Relaxed structures from a DFT study of SiBr2CH3 adsorbed on Si-terminated TiSi(210) (axes b < c < a)

They can include metastable forms and reference structures, such as a clean host or a free molecule. Learned potentials proposed many of the starting structures, and made any amorphous part.

A slab (Br2CH3Si33Ti32), relaxed in rev-vdW-DF2 with the first 36 atoms held:
71
Lattice="10.9641 0 0 -4.5495 8.8918 0 0 0 25" pbc="T T F"
Si -0.157 1.901 6
Si 4.657 3.206 6
Si -2.432 6.347 6
Si 2.382 7.652 6
Ti 2.087 3.151 6.142
Ti 6.984 4.295 6.142
Ti -0.188 7.597 6.142
Ti 4.709 8.741 6.142
Ti 1.447 0.019 6.636
Ti 6.344 1.162 6.636
Ti -0.828 4.465 6.636
Ti 4.069 5.608 6.636
Si 3.774 1.107 6.778
Si 8.588 2.413 6.778
Si 1.499 5.553 6.778
Si 6.313 6.859 6.778
Si 8.401 0.67 8.426
Si 2.251 1.975 8.426
Si 6.126 5.116 8.426
Si -0.024 6.421 8.426
Ti -0.319 1.92 8.568
Ti 4.578 3.064 8.568
Ti -2.594 6.366 8.568
Ti 2.303 7.51 8.568
Ti 7.73 3.234 9.062
Ti 1.663 4.377 9.062
Ti 5.455 7.68 9.062
Ti -0.612 8.823 9.062
Si 6.182 1.181 9.204
Si -0.907 4.322 9.204
Si 3.907 5.627 9.204
Si -3.182 8.768 9.204
Si -0.155 0.744 10.852
Si 3.72 3.885 10.852
Si -2.43 5.19 10.852
Si 1.445 8.331 10.852
Ti 8.233 0.686 11.046
Ti 2.171 1.831 11.026
Ti 5.961 5.149 11.025
Ti -0.109 6.274 11.033
Ti 5.324 1.998 11.487
Ti -0.736 3.137 11.493
Ti 3.055 6.458 11.514
Ti -3.019 7.594 11.505
Si 1.518 4.361 11.614
Si -0.758 8.799 11.616
Si 7.641 3.119 11.654
Si 5.36 7.577 11.694
Ti 3.57 3.943 13.346
Ti -0.213 0.673 13.357
Si 6.129 3.915 13.384
Ti -2.516 5.088 13.36
Ti 1.31 8.397 13.35
Si 1.316 2.745 13.503
Si -0.964 7.193 13.52
Si 3.901 8.399 13.547
Ti 2.931 0.843 13.749
Ti 0.659 5.289 13.756
Ti 7.849 1.959 13.941
Ti 5.615 6.334 13.974
Si 5.187 1.875 14.146
Si -0.901 3.215 14.142
Si 2.923 6.324 14.175
Si -3.191 7.704 14.153
Si 7.991 4.895 15.803
Br 5.742 5.678 16.529
Br 7.635 2.559 16.577
H -1.913 6.612 17.232
H -1.023 5.061 17.309
C -2.025 5.519 17.313
H -2.528 5.272 18.258

A slab (Br2CH3Si33Ti32), relaxed in rev-vdW-DF2 with the first 36 atoms held:
71
Lattice="10.9641 0 0 -4.5495 8.8918 0 0 0 25" pbc="T T F"
Si -0.157 1.901 6
Si 4.657 3.206 6
Si -2.432 6.347 6
Si 2.382 7.652 6
Ti 2.087 3.151 6.142
Ti 6.984 4.295 6.142
Ti -0.188 7.597 6.142
Ti 4.709 8.741 6.142
Ti 1.447 0.019 6.636
Ti 6.344 1.162 6.636
Ti -0.828 4.465 6.636
Ti 4.069 5.608 6.636
Si 3.774 1.107 6.778
Si 8.588 2.413 6.778
Si 1.499 5.553 6.778
Si 6.313 6.859 6.778
Si 8.401 0.67 8.426
Si 2.251 1.975 8.426
Si 6.126 5.116 8.426
Si -0.024 6.421 8.426
Ti -0.319 1.92 8.568
Ti 4.578 3.064 8.568
Ti -2.594 6.366 8.568
Ti 2.303 7.51 8.568
Ti 7.73 3.234 9.062
Ti 1.663 4.377 9.062
Ti 5.455 7.68 9.062
Ti -0.612 8.823 9.062
Si 6.182 1.181 9.204
Si -0.907 4.322 9.204
Si 3.907 5.627 9.204
Si -3.182 8.768 9.204
Si -0.155 0.744 10.852
Si 3.72 3.885 10.852
Si -2.43 5.19 10.852
Si 1.445 8.331 10.852
Ti 8.232 0.686 11.032
Ti 2.166 1.831 11.047
Ti 5.962 5.134 11.024
Ti -0.093 6.268 11.025
Ti 5.322 2.011 11.495
Ti -0.731 3.143 11.511
Ti 3.051 6.443 11.508
Ti -3.021 7.593 11.484
Si 7.632 3.127 11.614
Si 5.351 7.575 11.618
Si 1.523 4.359 11.692
Si -0.758 8.819 11.653
Ti -0.185 0.599 13.349
Ti -2.475 5.039 13.345
Ti 3.625 3.885 13.359
Si -0.997 7.125 13.384
Ti 1.31 8.324 13.361
Si 1.337 2.696 13.55
Si 6.201 3.908 13.504
Si 3.924 8.347 13.518
Ti 5.601 6.329 13.748
Ti 7.879 1.886 13.753
Ti 2.976 0.771 13.944
Ti 0.664 5.29 13.971
Si 5.284 1.839 14.144
Si -3.208 7.559 14.143
Si -0.921 3.121 14.172
Si 3.034 6.248 14.157
Si 0.876 8.063 15.804
Br 0.192 5.788 16.53
Br 3.324 0.254 16.578
H 2.876 7.898 17.248
H 6.722 0.65 17.301
C 1.935 8.467 17.316
H 1.429 8.221 18.259

A slab (Br2CH3Si33Ti32), relaxed in rev-vdW-DF2 with the first 36 atoms held:
71
Lattice="10.9641 0 0 -4.5495 8.8918 0 0 0 25" pbc="T T F"
Si -0.157 1.901 6
Si 4.657 3.206 6
Si -2.432 6.347 6
Si 2.382 7.652 6
Ti 2.087 3.151 6.142
Ti 6.984 4.295 6.142
Ti -0.188 7.597 6.142
Ti 4.709 8.741 6.142
Ti 1.447 0.019 6.636
Ti 6.344 1.162 6.636
Ti -0.828 4.465 6.636
Ti 4.069 5.608 6.636
Si 3.774 1.107 6.778
Si 8.588 2.413 6.778
Si 1.499 5.553 6.778
Si 6.313 6.859 6.778
Si 8.401 0.67 8.426
Si 2.251 1.975 8.426
Si 6.126 5.116 8.426
Si -0.024 6.421 8.426
Ti -0.319 1.92 8.568
Ti 4.578 3.064 8.568
Ti -2.594 6.366 8.568
Ti 2.303 7.51 8.568
Ti 7.73 3.234 9.062
Ti 1.663 4.377 9.062
Ti 5.455 7.68 9.062
Ti -0.612 8.823 9.062
Si 6.182 1.181 9.204
Si -0.907 4.322 9.204
Si 3.907 5.627 9.204
Si -3.182 8.768 9.204
Si -0.155 0.744 10.852
Si 3.72 3.885 10.852
Si -2.43 5.19 10.852
Si 1.445 8.331 10.852
Ti 8.238 0.693 11.033
Ti 2.172 1.83 11.045
Ti 5.952 5.14 11.025
Ti -0.106 6.272 11.029
Ti 3.054 6.466 11.45
Ti 5.323 2.002 11.504
Ti -0.746 3.149 11.508
Ti -3.011 7.583 11.517
Si 7.623 3.137 11.621
Si -0.753 8.795 11.629
Si 1.515 4.369 11.666
Si 5.371 7.566 11.672
Ti 1.333 8.381 13.34
Ti -0.188 0.631 13.358
Ti 3.582 3.913 13.364
Ti -2.465 5.061 13.356
Si 1.307 2.706 13.507
Si 6.185 3.927 13.486
Si -0.945 7.156 13.519
Si 3.927 8.4 13.504
Ti 2.951 0.821 13.778
Ti 7.863 1.915 13.768
Ti 0.686 5.248 13.954
Ti 5.572 6.348 13.959
Si 2.933 6.352 14.007
Si 5.258 1.844 14.164
Si -0.933 3.143 14.181
Si -3.184 7.623 14.198
Si 3.469 4.11 15.853
Br 1.245 5.018 16.598
Br 5.103 5.869 16.575
H 2.956 2.167 17.292
H 4.696 2.577 17.364
C 3.679 2.996 17.366
H 3.506 3.536 18.307
